Relaxed crystal structures

Cd3Zn2Se4S (Imm2), relaxed in r2SCAN+rVV10:
{"group": "Imm2", "cell": {"a": 4.126, "b": 20.814, "c": 5.868}, "sites": [["Cd", "2a", 0, 0, 0], ["Cd", "4d", 0, 0.3964, -0.025], ["Zn", "4d", 0, 0.204, -0.0256], ["S", "2b", 0, 0.5, 0.7492], ["Se", "4d", 0, 0.1051, 0.7512], ["Se", "4d", 0, 0.2944, 0.7071]]}

Hg2Cd3TeSe4 (Imm2), relaxed in r2SCAN+rVV10:
{"group": "Imm2", "cell": {"a": 4.394, "b": 21.888, "c": 6.187}, "sites": [["Cd", "2a", 0, 0, 0], ["Cd", "4d", 0, 0.3936, 0.0327], ["Hg", "4d", 0, 0.196, 0.0451], ["Te", "2b", 0, 0.5, 0.7782], ["Se", "4d", 0, 0.1023, 0.7727], ["Se", "4d", 0, 0.2959, 0.7847]]}

Hg3Zn2Se4S (Imm2), relaxed in r2SCAN+rVV10:
{"group": "Imm2", "cell": {"a": 4.14, "b": 20.879, "c": 5.897}, "sites": [["Hg", "2a", 0, 0, 0], ["Hg", "4d", 0, 0.3952, -0.0263], ["Zn", "4d", 0, 0.204, -0.0235], ["S", "2b", 0, 0.5, 0.7529], ["Se", "4d", 0, 0.1058, 0.7545], ["Se", "4d", 0, 0.2931, 0.7057]]}

Hg3Zn2TeSe4 (Imm2), relaxed in r2SCAN+rVV10:
{"group": "Imm2", "cell": {"a": 4.223, "b": 21.471, "c": 5.97}, "sites": [["Hg", "2a", 0, 0, 0], ["Hg", "4d", 0, 0.3859, 0.0286], ["Zn", "4d", 0, 0.2042, 0.0313], ["Te", "2b", 0, 0.5, 0.8043], ["Se", "4d", 0, 0.1103, 0.801], ["Se", "4d", 0, 0.2892, 0.7524]]}

HgCd4Se4S (Imm2), relaxed in r2SCAN+rVV10:
{"group": "Imm2", "cell": {"a": 4.287, "b": 21.428, "c": 6.052}, "sites": [["Hg", "2a", 0, 0, 0], ["Cd", "4d", 0, 0.4038, -0.0209], ["Cd", "4d", 0, 0.2005, -0.0212], ["S", "2b", 0, 0.5, 0.7356], ["Se", "4d", 0, 0.0988, 0.7326], ["Se", "4d", 0, 0.3019, 0.7325]]}
